Relaxed point defects in ZnMgO2 (I41/amd)

Each is one defect in a periodic cell, named by the atoms that it adds and removes. Nearby atoms may have rearranged, and its site needn't be the most stable one. Unless it was free, the lattice is the bulk crystal's, which may come from another functional.

One interstitial O atom (Mg20O41Zn20, charge -2), loosely relaxed in r2SCAN:
81
Lattice="-8.4587 4.2294 0 -4.2294 -8.4587 0 4.2294 0 8.5072" pbc="T T T"
Mg -6.331 -6.347 0.016
O -6.336 -4.252 0.039
O -10.564 -4.24 0.046
Mg -2.116 -2.091 0.018
Zn -4.236 0.04 0.006
Zn -0.01 0.001 0.008
O -2.102 0.018 0.064
O -6.439 0.068 0.059
O -3.257 -3.166 1.064
O -6.475 -6.398 2.071
Zn -4.215 -6.363 2.119
Mg -10.548 -4.199 2.127
Mg -2.108 -4.228 2.118
O -10.509 -2.102 2.061
Zn -8.455 -2.1 2.103
O -6.37 -2.136 2.089
Mg -6.35 -0.02 2.133
Zn -8.372 2.125 2.141
O -6.34 2.125 2.086
Mg -6.386 -4.282 2.159
O -8.468 -4.235 2.178
Zn -4.293 -2.135 2.185
O -8.432 -0.012 2.207
O -4.261 -0.027 2.194
Mg -2.098 0.03 2.158
O 0.079 0.127 2.165
Zn -4.259 2.1 2.153
O -1.783 -1.883 2.36
O -4.501 -4.549 2.465
Zn -6.313 -6.325 4.248
O -10.554 -4.21 4.2
O -2.106 -4.249 4.219
O -6.34 -0.023 4.227
Mg 0.009 0.023 4.236
O -2.108 0.095 4.238
Zn -2.136 -6.335 4.252
O -6.447 -4.26 4.289
Mg -4.256 -4.277 4.32
Mg -8.489 -4.227 4.275
Mg 0.002 -4.225 4.256
Zn -6.37 -2.153 4.258
O -8.474 -2.113 4.308
O -4.27 -2.139 4.273
Zn -2.109 -2.099 4.254
O 0.105 -2.111 4.343
Mg -4.208 0.003 4.25
Zn -6.329 2.118 4.3
O -4.272 2.122 4.305
O -4.204 -6.38 4.395
O 0 -4.235 6.335
O -2.184 -2.14 6.293
Mg -0.005 -2.077 6.33
O -4.16 -0.005 6.26
O 0.009 0.061 6.253
Mg -4.228 -6.36 6.39
Zn -6.374 -4.262 6.385
O -4.227 -4.255 6.351
O -8.506 -4.234 6.352
Zn -2.115 -4.235 6.372
O -6.348 -2.202 6.369
Mg -8.459 -2.128 6.377
Mg -4.245 -2.115 6.36
O 2.13 -2.105 6.446
Zn -6.313 -0.02 6.358
Zn -2.082 -0.006 6.373
Zn 2.085 0.006 6.394
Mg -4.228 2.099 6.389
O -2.124 2.13 6.449
O -2.103 -6.339 6.453
O -0.28 -1.788 8.169
O -6.031 -0.235 8.279
O 0.022 -6.349 8.431
O -4.162 -2.229 8.437
Zn -4.213 -4.256 8.504
Zn -0.034 -4.239 8.451
Mg -6.3 -2.158 8.472
Mg -2.138 -2.107 8.469
Zn -4.166 0.007 8.493
Mg -2.136 2.131 8.505
O -0.02 2.091 8.458
O -4.226 2.17 8.466

One interstitial Mg atom (Mg21O40Zn20, charge +2), loosely relaxed in r2SCAN:
81
Lattice="-8.4587 4.2294 0 -4.2294 -8.4587 0 4.2294 0 8.5072" pbc="T T T"
Mg -6.399 -6.405 0.021
Zn -12.645 -4.218 0.009
O -10.564 -4.228 0.038
Zn -8.466 -4.237 0.003
Mg -10.576 -2.116 0.018
Zn -8.434 0.011 0.004
O -6.325 0.006 0.032
O -2.095 0.012 0.021
O -6.344 -4.231 0.063
O -2.198 -4.183 0.111
Mg -3.506 -3.144 1.097
O -6.319 -2.126 2.039
O -6.341 -6.355 2.096
Zn -4.234 -6.361 2.146
Mg -10.565 -4.239 2.123
O -10.554 -2.155 2.094
Zn -8.409 -2.17 2.115
O -2.187 -2.135 2.053
Zn 0.002 -2.099 2.124
Mg -2.114 0.002 2.129
Mg -6.374 0.075 2.093
O -6.339 2.127 2.091
Zn -4.221 2.142 2.128
Mg -6.326 -4.254 2.151
O -8.434 -4.237 2.152
O -8.417 -0.005 2.164
O -0.01 -0.01 2.157
O -4.216 0.063 2.174
Mg -1.918 -4.417 2.275
O -4.245 -4.305 2.3
Zn -4.549 -1.754 2.644
Mg -8.452 -4.256 4.234
O -10.564 -4.235 4.205
O -6.346 -4.197 4.242
O -2.085 -4.243 4.233
O 0.008 -2.123 4.249
Mg -8.401 -0.007 4.234
O -6.288 -0.049 4.182
O -2.12 -0.019 4.222
Mg 0 0.004 4.241
Zn -6.322 2.118 4.232
O -4.217 -6.354 4.315
Zn -2.125 -6.391 4.266
Zn -6.313 -6.344 4.253
Mg -4.246 -4.253 4.3
O -8.463 -2.134 4.262
Zn -2.087 -2.111 4.27
O -4.198 2.13 4.295
Zn -6.423 -2.137 4.398
O -4.197 -2.124 4.437
Mg -4.19 0.109 4.363
O 0.066 -4.234 6.222
O -8.458 -4.242 6.334
Zn -2.206 -4.22 6.273
Mg -8.459 -2.217 6.31
Mg 0.017 -2.099 6.313
O 0.023 -0.001 6.313
Zn 2.11 0.019 6.326
Mg -4.234 -6.365 6.387
O -2.088 -6.311 6.432
Zn -6.338 -4.253 6.406
O -4.244 -4.237 6.372
Mg -4.227 -2.106 6.442
O -2.108 -2.144 6.416
Zn -6.311 0.018 6.377
O -4.231 0.02 6.397
Zn -2.084 -0.006 6.393
O -6.299 2.112 6.356
Mg -4.167 2.138 6.36
O -2.099 2.105 6.412
O -6.357 -2.096 6.461
Zn -0.293 -4.542 8.038
O -0.001 -2.067 8.316
Mg 2.309 -1.953 8.327
O 0.002 -6.39 8.458
O -4.229 -2.091 8.493
Mg -2.096 -2.098 8.481
Zn 0.005 -0.011 8.485
O -4.187 2.122 8.466
Mg -2.089 2.118 8.502
O 0.004 2.096 8.469

One interstitial Zn atom (Mg20O40Zn21, charge +2), loosely relaxed in r2SCAN:
81
Lattice="-8.4587 4.2294 0 -4.2294 -8.4587 0 4.2294 0 8.5072" pbc="T T T"
Mg -6.393 -6.404 0.015
Zn -12.647 -4.231 0.003
O -10.56 -4.231 0.037
Zn -8.462 -4.234 0.002
Mg -10.57 -2.127 0.013
Zn -8.422 0.014 0.004
O -6.326 0.009 0.036
O -2.095 0.007 0.026
O -6.34 -4.231 0.058
O -2.173 -4.195 0.093
Zn -3.571 -3.143 1.094
O -6.341 -6.352 2.092
Zn -4.231 -6.384 2.14
Mg -6.339 -4.253 2.149
Mg -10.562 -4.24 2.123
Zn -8.416 -2.165 2.119
O -10.553 -2.149 2.09
O -6.329 -2.123 2.052
O -2.161 -2.135 2.06
Mg -2.114 0.007 2.128
Mg -6.374 0.073 2.1
Zn -8.446 2.128 2.126
O -6.338 2.128 2.09
Zn -4.223 2.145 2.131
O -8.436 -4.237 2.155
O -8.419 -0.005 2.166
O -0.008 -0.013 2.159
O -4.217 0.069 2.18
Mg -1.928 -4.394 2.257
O -4.25 -4.336 2.313
Zn -4.53 -1.761 2.608
Mg -8.453 -4.252 4.238
O -10.563 -4.235 4.205
O -6.343 -4.201 4.239
O -2.09 -4.239 4.231
Mg -8.409 -0.007 4.236
O -6.296 -0.041 4.191
O -2.119 -0.02 4.219
Mg 0.002 0.002 4.243
Zn -6.321 2.119 4.236
O -4.218 -6.354 4.309
Zn -2.125 -6.386 4.262
Zn -6.315 -6.344 4.252
Mg -4.24 -4.251 4.313
O -8.465 -2.13 4.266
Zn -2.085 -2.112 4.274
O 0.011 -2.124 4.251
O -4.201 2.131 4.296
Zn -6.418 -2.135 4.384
O -4.2 -2.121 4.423
Mg -4.193 0.105 4.357
O 0.051 -4.234 6.235
O -8.458 -4.245 6.333
Zn -2.192 -4.221 6.289
Mg -8.46 -2.216 6.312
Mg 0.018 -2.099 6.304
O 0.021 0 6.314
Zn 2.111 0.012 6.332
Mg -4.231 -6.362 6.382
O -2.091 -6.318 6.428
Zn -6.339 -4.252 6.402
O -4.239 -4.234 6.371
Mg -4.227 -2.103 6.438
O -2.107 -2.139 6.416
Zn -6.311 0.015 6.373
O -4.227 0.017 6.392
Zn -2.084 -0.004 6.391
O -6.305 2.108 6.367
Mg -4.171 2.134 6.362
O -2.098 2.106 6.411
O -6.356 -2.098 6.454
Zn -0.266 -4.552 8.069
O -0.01 -2.024 8.306
Mg 2.302 -1.972 8.353
O -4.222 -6.355 8.466
O 0.006 -6.407 8.455
O -4.227 -2.091 8.49
Mg -2.107 -2.096 8.486
Zn 0.005 0.019 8.491
O -4.185 2.121 8.465
Mg -2.089 2.119 8.501

One interstitial Zn atom (Mg20O40Zn21, charge +1, atomic moments summing to 0.8 μB), loosely relaxed in r2SCAN:
81
Lattice="-8.4587 4.2294 0 -4.2294 -8.4587 0 4.2294 0 8.5072" pbc="T T T"
Mg -6.394 -6.398 0.016
Zn -12.647 -4.228 0.001
O -10.556 -4.231 0.038
Zn -8.462 -4.234 0.002
Mg -10.57 -2.121 0.014
Zn -8.426 0.015 0.006
O -6.337 0.012 0.038
O -2.089 0.018 0.026
O -6.37 -4.238 0.051
O -2.137 -4.191 0.098
Zn -3.566 -3.126 1.112
O -6.348 -6.359 2.09
Zn -4.229 -6.393 2.136
Mg -6.321 -4.251 2.143
Mg -10.561 -4.243 2.123
O -10.539 -2.161 2.088
Zn -8.424 -2.169 2.117
O -6.378 -2.119 2.06
O -2.094 -2.13 2.051
Mg -2.118 0.002 2.124
Mg -6.379 0.068 2.103
Zn -8.445 2.125 2.125
O -6.345 2.128 2.085
Zn -4.223 2.144 2.132
O -8.438 -4.25 2.164
O -8.42 -0.006 2.179
O -0.001 -0.004 2.164
O -4.228 0.088 2.199
O -4.237 -4.399 2.334
Mg -1.935 -4.402 2.26
Zn -4.536 -1.778 2.585
Zn -6.312 -6.345 4.249
Mg -8.452 -4.253 4.239
O -10.562 -4.239 4.201
O -6.346 -4.211 4.236
O -2.088 -4.241 4.238
Mg -8.413 -0.009 4.239
O -6.302 -0.032 4.194
O -2.117 -0.013 4.212
Mg 0.001 -0.001 4.241
Zn -6.323 2.117 4.236
O -4.216 -6.365 4.328
Zn -2.128 -6.386 4.267
Mg -4.238 -4.251 4.313
O -8.471 -2.135 4.28
Zn -2.096 -2.112 4.259
O 0.014 -2.122 4.26
Mg -4.196 0.101 4.349
O -4.201 2.131 4.305
Zn -6.417 -2.136 4.378
O -4.214 -2.11 4.43
O 0.041 -4.242 6.235
O -8.457 -4.245 6.324
Zn -2.188 -4.218 6.302
Mg -8.462 -2.21 6.319
Mg 0.017 -2.096 6.298
O 0.019 0.01 6.299
Zn 2.108 0.012 6.332
Mg -4.231 -6.361 6.384
O -2.095 -6.324 6.433
Zn -6.338 -4.25 6.397
O -4.243 -4.236 6.365
Mg -4.225 -2.101 6.434
O -2.111 -2.132 6.413
Zn -6.316 0.016 6.38
O -4.223 0.021 6.383
Zn -2.084 -0.006 6.388
O -6.301 2.113 6.364
Mg -4.171 2.134 6.361
O -2.098 2.107 6.415
O -6.357 -2.101 6.456
Zn -0.254 -4.526 8.103
O 0.003 -1.986 8.27
O 0.005 -6.414 8.437
Mg 2.298 -1.964 8.35
O -4.179 2.136 8.447
O -4.227 -2.095 8.476
Mg -2.091 -2.101 8.492
Zn 0.004 0.016 8.497
Mg -2.092 2.118 8.5
O 0.001 2.095 8.459

O in place of one Mg atom (Mg19O41Zn20, charge -2), loosely relaxed in r2SCAN:
80
Lattice="-8.4587 4.2294 0 -4.2294 -8.4587 0 4.2294 0 8.5072" pbc="T T T"
O -10.507 -4.228 0.014
O -6.34 -4.225 0.037
Zn -4.224 -4.241 0.019
Mg -10.581 -2.119 0.009
Mg -6.324 -2.132 0.017
Zn -8.472 0.019 0.026
Zn -4.189 0.001 0.033
Mg -6.332 2.133 0.009
O -2.12 -4.224 0.06
O -6.344 -0.003 0.065
O 0.084 0.007 1.891
O -6.325 -6.293 1.989
Mg -2.012 0.028 2.026
Mg -6.312 -4.234 2.103
Mg -2.105 -4.237 2.124
O -10.555 -2.116 2.08
Zn -8.458 -2.127 2.121
O -6.338 -2.112 2.078
Zn -4.195 -2.099 2.149
O -2.082 -2.086 2.085
Mg -6.361 0.012 2.121
O -6.316 2.112 2.086
Zn -4.186 2.116 2.141
Mg -10.585 -4.229 2.15
O -8.428 -4.228 2.161
O -4.211 -4.194 2.156
Zn 0.017 -2 2.238
O -8.458 -0.016 2.157
O -4.193 0.001 2.184
Zn -4.227 -6.437 2.252
O -1.496 0.391 3.878
Zn -2.168 -6.427 4.245
O -10.407 -4.237 4.21
O -6.349 -4.229 4.197
O -2.084 -4.213 4.202
Mg -8.444 -0.048 4.248
O -6.363 -0.007 4.19
Zn -6.267 -6.25 4.268
O -4.138 -6.111 4.284
Mg -8.415 -4.243 4.252
Mg -4.202 -4.163 4.252
O 0.028 -2.273 4.293
Zn -1.999 -2.216 4.258
O -8.444 -2.119 4.3
Zn -6.358 -2.123 4.256
O -4.322 -2.145 4.302
Mg -4.364 0.001 4.277
O -4.184 2.081 4.294
Zn -6.414 2.199 4.252
O -2.482 -0.387 4.618
Mg -4.221 -6.408 6.307
O -8.421 -4.242 6.341
O 0.019 -4.248 6.342
Mg -0.005 -2.072 6.345
Zn 2.031 -0.007 6.276
O -2.1 -6.344 6.413
Zn -6.306 -4.225 6.397
O -4.223 -4.212 6.351
Zn -2.107 -4.245 6.386
Mg -8.455 -2.126 6.378
O -6.349 -2.125 6.432
Mg -4.217 -2.1 6.393
O 2.116 -2.11 6.412
Zn -6.369 0.003 6.399
O -4.322 -0.008 6.401
Mg -4.222 2.09 6.371
O -2.102 2.104 6.418
O -2.106 -2.184 6.5
Zn -2.043 -0.006 6.504
O -0.001 -0.009 6.518
O 0.016 -6.316 8.431
Zn -8.437 -4.229 8.423
O -4.212 2.092 8.441
O -4.221 -6.332 8.469
Mg -2.094 -6.338 8.475
Zn -4.21 -4.238 8.503
O -4.225 -2.107 8.479
O 0.021 -2.138 8.493
Mg 2.136 -2.106 8.497
O 2.124 0 8.505

O in place of one Mg atom (Mg19O41Zn20, charge -4), loosely relaxed in r2SCAN:
80
Lattice="-8.4587 4.2294 0 -4.2294 -8.4587 0 4.2294 0 8.5072" pbc="T T T"
Zn -8.437 -4.234 0.003
Zn -4.222 -4.22 0.011
Mg -6.334 -2.127 0.022
Zn -4.192 0.012 0.04
Zn -8.493 0.056 0.027
O -8.377 -6.326 0.092
O -2.177 -4.27 0.065
O -10.453 -4.166 0.074
O -6.321 -4.238 0.073
O -6.324 0.002 0.074
Mg -6.363 2.183 0.078
O 0.138 0.11 1.738
O -2.133 -2.193 1.886
Mg -2.071 -0.07 1.932
O -6.282 -6.396 2.085
Zn -4.161 -6.376 2.06
Mg -10.57 -4.197 2.126
Mg -2.084 -4.203 2.114
O -10.549 -2.074 2.075
Zn -8.44 -2.125 2.111
O -6.294 -2.125 2.06
Zn -4.179 -2.117 2.115
O -8.463 -0.079 2.135
Mg -6.406 0.039 2.127
O -6.434 2.134 2.072
Mg -6.312 -4.275 2.174
O -8.405 -4.193 2.172
O -4.227 -4.232 2.18
O -4.208 -0.012 2.18
Zn -4.198 2.126 2.213
Zn -0.117 -1.722 2.526
O -1.374 -0.501 3.639
Zn -1.508 1.385 4.094
Zn -2.157 -6.391 4.233
Mg -8.432 -4.252 4.241
O -2.096 -4.175 4.196
O -10.481 -4.141 4.175
O -6.328 -4.128 4.203
O -6.379 -0.15 4.17
Mg -8.463 -0.094 4.22
O -4.543 2.211 4.171
O -4.123 -6.136 4.326
Mg -4.219 -4.17 4.258
O -8.497 -2.123 4.305
Zn -6.356 -2.142 4.251
O -4.183 -2.084 4.311
Mg -4.398 0.016 4.27
Zn -6.459 2.263 4.26
O 0.127 -2.417 4.39
Zn -2.101 -2.065 4.37
O -2.876 0.713 5.104
Mg -4.017 1.963 6.206
Zn -6.291 -4.256 6.31
O -8.47 -4.247 6.3
Mg 0.011 -2.052 6.35
Zn 2.063 -0.011 6.255
Mg -4.19 -6.326 6.404
O -2.108 -6.325 6.444
O -0.015 -4.289 6.355
O -4.118 -4.158 6.353
Zn -2.079 -4.227 6.36
Mg -8.467 -2.153 6.372
O -6.381 -2.223 6.428
Mg -4.247 -2.087 6.423
O 2.06 -2.098 6.422
Zn -6.457 0.027 6.367
O -2.093 -2.097 6.464
O -4.561 -0.135 6.536
Zn -1.961 0.024 6.544
O 0.029 0.039 6.517
O -1.916 2.32 6.669
O -4.205 2.086 8.3
Zn -4.166 4.149 8.321
O 0.002 -6.298 8.408
O -0.022 -2.134 8.446
Mg 2.182 -2.141 8.415
Mg -2.07 -6.354 8.506
Mg -6.338 -2.119 8.493
O -4.193 -2.129 8.495
O 2.115 0.002 8.462

O in place of one Mg atom (Mg19O41Zn20, charge -1, atomic moments summing to 0.9 μB), loosely relaxed in r2SCAN:
80
Lattice="-8.4587 4.2294 0 -4.2294 -8.4587 0 4.2294 0 8.5072" pbc="T T T"
O -10.532 -4.228 0.031
Zn -8.443 -4.235 0
O -6.339 -4.227 0.037
Zn -4.22 -4.233 0.004
Mg -10.578 -2.118 0.009
Mg -6.328 -2.133 0.015
Zn -8.471 0.015 0.032
Zn -4.195 0.001 0.03
Mg -6.337 2.131 0.017
O -2.109 -4.225 0.05
O -6.348 -0.002 0.075
O 0.05 0.013 1.915
O -6.325 -6.299 2.023
Mg -2.036 0.033 2.009
Mg -6.317 -4.221 2.099
Mg -2.105 -4.24 2.12
O -10.57 -2.12 2.092
Zn -8.46 -2.127 2.125
O -6.328 -2.107 2.088
Zn -4.2 -2.1 2.123
O -2.091 -2.084 2.098
Mg -6.361 0.012 2.128
O -6.329 2.113 2.104
Zn -4.203 2.126 2.138
Zn -4.22 -6.386 2.192
Mg -10.589 -4.231 2.163
O -8.43 -4.224 2.16
O -4.211 -4.194 2.154
Zn 0.006 -2.026 2.223
O -8.462 -0.017 2.16
O -4.181 0.007 2.184
O -1.399 0.382 3.892
Zn -2.177 -6.439 4.25
O -2.106 -4.25 4.205
O -10.415 -4.245 4.219
O -6.339 -4.21 4.201
O -6.353 -0.001 4.2
Zn -6.256 -6.226 4.256
O -4.181 -6.126 4.281
Mg -8.418 -4.236 4.253
Mg -4.213 -4.161 4.253
Zn -2.042 -2.257 4.271
O -0.015 -2.277 4.287
O -8.439 -2.122 4.296
Zn -6.346 -2.109 4.256
O -4.261 -2.129 4.302
Mg -8.448 -0.056 4.253
Mg -4.351 0.01 4.266
O -4.126 2.083 4.285
Zn -6.448 2.195 4.252
O -2.406 -0.352 4.568
Mg -4.227 -6.408 6.333
O 0.013 -4.252 6.347
O -8.416 -4.242 6.348
Mg -0.011 -2.074 6.339
Zn 2.027 -0.012 6.284
O -2.111 -6.35 6.405
Zn -2.106 -4.254 6.398
Zn -6.309 -4.226 6.405
O -4.229 -4.218 6.354
Mg -8.456 -2.127 6.375
O -6.338 -2.116 6.425
Mg -4.218 -2.106 6.403
Zn -6.36 0.002 6.398
O -4.27 -0.009 6.373
O -6.336 2.108 6.39
Mg -4.212 2.096 6.366
O -2.097 2.097 6.411
O -2.115 -2.176 6.477
Zn -2.053 -0.012 6.528
O -0.01 -0.011 6.519
O 0.012 -6.322 8.441
Zn -8.441 -4.236 8.424
O -4.214 2.094 8.447
O -4.226 -6.327 8.482
Mg -2.102 -6.336 8.479
O -4.227 -2.109 8.483
O 0.019 -2.138 8.484
Mg 2.134 -2.108 8.487
O 2.129 0 8.499

O in place of one Mg atom (Mg19O41Zn20, charge -3, atomic moments summing to 0.9 μB), loosely relaxed in r2SCAN:
80
Lattice="-8.4587 4.2294 0 -4.2294 -8.4587 0 4.2294 0 8.5072" pbc="T T T"
O -8.407 -6.325 0.036
O -10.478 -4.193 0.046
Zn -4.227 -4.247 0.025
Mg -6.323 -2.132 0.007
Zn -8.492 0.026 0.016
O -2.103 0.004 0
Mg -6.338 2.162 0.035
O -2.166 -4.257 0.071
O -6.326 -4.236 0.057
O -6.329 -0.005 0.055
Zn -4.173 0.002 0.051
O 0.12 0.01 1.817
O -2.099 -2.157 1.982
Mg -2.017 -0.031 2.003
O -6.305 -6.365 2.099
Mg -6.311 -4.255 2.144
Mg -10.573 -4.221 2.134
Mg -2.103 -4.223 2.125
O -10.554 -2.101 2.078
Zn -8.453 -2.134 2.119
O -6.316 -2.131 2.068
Zn -4.187 -2.121 2.123
O -8.464 -0.047 2.128
Mg -6.387 0.007 2.113
O -6.361 2.106 2.061
Zn -4.174 -6.449 2.183
O -8.411 -4.217 2.165
O -4.224 -4.226 2.175
O -4.202 -0.014 2.181
Zn -4.216 2.121 2.193
Zn -0.016 -1.97 2.289
O -1.287 -0.267 3.759
Zn -2.168 -6.397 4.25
O -10.455 -4.16 4.182
O -6.332 -4.211 4.203
O -2.085 -4.186 4.197
Mg -8.46 -0.079 4.227
O -6.398 -0.129 4.165
Zn -1.82 1.886 4.191
O -4.464 2.172 4.233
O -4.16 -6.139 4.308
Mg -8.432 -4.253 4.251
Mg -4.186 -4.16 4.257
O 0.102 -2.365 4.306
Zn -6.355 -2.155 4.255
O -8.471 -2.13 4.299
O -4.182 -2.09 4.294
Zn -2.014 -1.989 4.28
Mg -4.445 0.006 4.258
Zn -6.446 2.26 4.254
O -2.774 0.451 4.93
O -0.007 -4.27 6.348
O -8.465 -4.247 6.326
Zn -2.093 -4.212 6.34
Mg 0.017 -2.057 6.327
Zn 2.062 -0.002 6.26
Mg -4.137 2.002 6.284
Mg -4.196 -6.353 6.376
O -2.103 -6.324 6.435
Zn -6.301 -4.239 6.357
O -4.157 -4.169 6.35
O -6.368 -2.189 6.419
Mg -8.468 -2.145 6.379
Mg -4.222 -2.067 6.394
O -2.085 -2.099 6.433
O 2.081 -2.094 6.427
Zn -6.445 0.016 6.384
O -4.512 -0.061 6.495
Zn -1.942 0.021 6.53
O 0.045 0.025 6.536
O -2.012 2.256 6.555
O 0.004 -6.329 8.441
Zn -8.418 -4.283 8.37
O -4.21 2.08 8.396
Mg -2.083 -6.351 8.504
Zn -4.207 -4.234 8.504
Mg -6.345 -2.123 8.504
O -4.199 -2.122 8.479
O -0.003 -2.145 8.467
Mg 2.151 -2.127 8.454

O in place of one Zn atom (Mg20O41Zn19, charge -2), loosely relaxed in r2SCAN:
80
Lattice="-8.4587 4.2294 0 -4.2294 -8.4587 0 4.2294 0 8.5072" pbc="T T T"
O -10.436 -4.22 0.044
Zn -8.446 -4.233 0.005
O -6.395 -4.213 0.045
Zn -4.198 -4.188 0.002
Mg -2.037 -2.193 0.022
Mg -6.351 -2.133 0.006
Zn -8.45 -0.02 0.005
O -6.323 -0.018 0.049
Mg -6.395 2.181 0.005
O -10.534 -0.004 0.06
O -2.509 -0.334 0.409
Zn -4.227 -6.443 1.985
Zn -8.46 2.199 2.032
O -6.331 -6.366 2.063
Mg -2.106 -4.251 2.143
Mg -10.619 -4.233 2.083
Mg -6.307 -4.24 2.12
O -10.564 -2.125 2.094
Zn -8.452 -2.119 2.126
O -6.34 -2.119 2.086
Zn -4.209 -2.102 2.128
Mg -6.351 -0.002 2.149
O -6.331 2.115 2.083
Zn -4.206 2.084 2.103
O -8.436 -4.24 2.17
O -4.215 -4.227 2.188
O -2.099 -2.183 2.18
O -8.44 -0.01 2.193
O -4.277 -0.015 2.261
Mg -2.066 -0.008 2.26
O -0.003 -0.004 2.306
Zn -2.109 -6.337 4.238
O -10.55 -4.235 4.203
Mg -8.412 -4.231 4.19
O -6.306 -4.239 4.161
Mg -4.232 -4.243 4.247
O -2.109 -4.236 4.215
Mg -8.447 0.011 4.249
O -6.345 -0.002 4.232
Zn -6.328 2.101 4.239
Zn -6.321 -6.317 4.273
O -4.227 -6.345 4.316
O -8.439 -2.097 4.264
Zn -6.339 -2.139 4.263
O -4.225 -2.117 4.312
Zn -2.091 -2.139 4.268
O 0.027 -2.109 4.323
Mg -4.24 0.008 4.286
O -2.116 0.002 4.272
Mg 0.022 0.006 4.292
O -4.212 2.102 4.283
O -8.353 -4.216 6.138
O -2.102 -6.248 6.35
O -4.237 -4.216 6.325
O 0.019 -4.207 6.298
O -4.225 -0.007 6.328
O 0.034 -0.002 6.349
Zn 2.226 0.007 6.258
Mg -4.203 -6.327 6.383
Zn -2.093 -4.206 6.365
Mg -8.438 -2.161 6.409
O -6.324 -2.095 6.417
Mg -4.233 -2.122 6.382
O -2.11 -2.107 6.424
Mg 0.031 -2.114 6.391
O 2.135 -2.115 6.443
Zn -6.342 0.001 6.39
Zn -2.13 0.012 6.375
O -2.092 2.099 6.438
Mg -4.215 2.201 6.439
Zn -6.391 -4.223 6.482
O 2.756 0.313 8.111
O -4.184 -6.368 8.458
Mg -2.026 -6.275 8.467
O 0.058 -6.126 8.454
O -0.05 -2.195 8.466
Mg -6.376 -2.145 8.506
O -4.213 -2.083 8.467
Zn -0.115 0.023 8.461
O -4.21 1.977 8.486

O in place of one Zn atom (Mg20O41Zn19, charge -4), loosely relaxed in r2SCAN:
80
Lattice="-8.4587 4.2294 0 -4.2294 -8.4587 0 4.2294 0 8.5072" pbc="T T T"
O -6.502 -4.277 0.038
O -10.423 -4.2 0.035
Zn -4.131 -4.18 0.006
Mg -1.905 -1.973 0.031
Zn -8.422 0.019 0.02
O -6.292 -0.016 0.023
O -10.496 0.034 0.054
O -3.288 -1.249 1.08
Zn -4.222 -6.411 1.991
Mg -2.135 0.007 2.024
Zn -8.337 2.295 2.014
O -6.307 -6.307 2.064
Mg -10.609 -4.179 2.081
Mg -6.312 -4.242 2.095
Mg -2.026 -4.249 2.135
O -10.537 -2.108 2.057
Zn -8.425 -2.141 2.118
O -6.319 -2.145 2.054
Mg -6.292 0.037 2.128
O -6.379 2.204 2.066
Zn -4.211 2.21 2.063
O -4.184 -4.254 2.2
O -8.449 -4.229 2.202
Zn -4.301 -2.201 2.233
O -8.341 -0.136 2.157
O 0.026 0.083 2.286
O -1.672 -2.344 2.358
O -4.381 0.374 2.406
Zn -6.333 -6.335 4.229
O -2.094 -4.303 4.225
O -10.536 -4.183 4.229
Mg -8.42 -4.211 4.245
O -6.303 -4.223 4.158
Zn -2.052 -2.102 4.225
Mg -8.42 0.022 4.187
O -6.337 0.001 4.246
O -2.11 0.037 4.213
O -4.221 -6.334 4.326
Zn -2.092 -6.343 4.258
Mg -4.204 -4.263 4.259
O -8.414 -2.133 4.256
Zn -6.353 -2.102 4.265
O -4.262 -2.107 4.26
O 0.151 -2.086 4.343
Mg 0.025 0.022 4.271
Mg -4.219 0.083 4.292
Zn -6.272 2.142 4.25
O -4.21 2.199 4.411
O 0.061 -4.297 6.175
O -8.37 -4.171 6.218
O -2.226 -2.102 6.244
O -4.253 -4.214 6.298
Mg -4.251 -2.106 6.327
Mg 0.076 -2.116 6.293
O -4.215 0.004 6.322
O -0.001 0.008 6.327
Mg -4.199 -6.335 6.378
O -2.093 -6.26 6.374
Zn -2.003 -4.175 6.399
Mg -8.428 -2.128 6.399
O -6.312 -2.093 6.415
Zn -2.1 -0.001 6.382
Zn 2.262 0.042 6.437
Zn -6.336 0.051 6.399
O -2.079 2.118 6.421
Mg -4.18 2.212 6.44
Zn -6.389 -4.224 6.462
O -6.285 2.139 6.469
O -0.376 -2.45 8.066
O 0.061 -6.116 8.443
Zn -4.233 -4.236 8.443
O -4.216 -2.075 8.417
O 2.305 0.208 8.367
O -4.133 2.016 8.444
O -0.005 2.086 8.426
Mg -2.026 -6.326 8.458
Mg -6.354 -2.126 8.488
Mg -2.174 -2.126 8.459
Zn 0.072 -0.032 8.458
Mg -2.107 2.159 8.493
